Relaxed point defects in InSe (R3m)

Each is one defect in a periodic cell, named by the atoms that it adds and removes. Nearby atoms may have rearranged, and its site needn't be the most stable one. Unless it was free, the lattice is the bulk crystal's, which may come from another functional.

One Se vacancy (In32Se31), relaxed in r2SCAN+rVV10:
63
Lattice="8.0376 -4.6405 -8.4174 0 9.281 -8.4174 0 0 25.2523" pbc="T T T"
Se 6.017 3.474 -9.691
In 4.019 2.32 -8.397
In 6.02 -1.158 -5.639
In 4.034 2.329 -5.61
In 2.007 5.792 -5.639
Se 6.029 -3.481 -4.376
Se 4.019 0.001 -4.358
Se 2.01 3.48 -4.358
Se 0 6.961 -4.376
Se 6.048 3.492 -4.343
Se 2.023 1.168 -1.27
Se 4.011 -2.316 -1.249
Se 6.088 1.284 -1.209
Se 0 4.632 -1.249
Se 4.156 4.631 -1.209
In 6.031 -3.482 -0.006
In 4.052 0.045 -0.007
In 2.065 3.487 -0.007
In 6.343 3.662 0.023
In 0 6.964 -0.006
In 6.033 -3.483 2.781
In 0 0 2.773
In 4.025 0.006 2.779
In 2.018 3.483 2.779
In 6.084 3.513 2.836
In 0 6.966 2.781
Se 4.018 -2.32 4.038
Se 2.009 1.16 4.041
Se 0 4.64 4.038
Se 6.029 1.16 4.059
Se 4.019 4.641 4.059
Se 2.02 -1.166 7.144
Se 0 2.333 7.144
Se 6.105 -1.274 7.208
Se 4.026 2.324 7.168
Se 1.949 5.924 7.208
In 4.019 -2.32 8.438
In 6.051 1.109 8.41
In 2.007 1.159 8.411
In 0 4.64 8.438
In 3.986 4.686 8.41
In 4.003 -2.311 11.225
In 2.005 1.157 11.199
In 6.03 1.152 11.196
In 0 4.622 11.225
In 4.012 4.647 11.196
Se 6.027 -1.16 12.477
Se 1.989 -1.148 12.492
Se 0 2.297 12.492
Se 4.019 2.321 12.455
Se 2.009 5.8 12.477
Se 6.015 -3.473 15.565
Se 3.881 -0.01 15.626
Se 1.932 3.366 15.626
Se 0 6.945 15.565
In 5.972 -1.154 16.828
In 1.987 5.749 16.828
In 1.695 -0.978 16.858
In 0 1.957 16.858
In 1.954 -1.128 19.671
In 0 2.256 19.671
Se 0 0 21.053
In 0 0 25.238
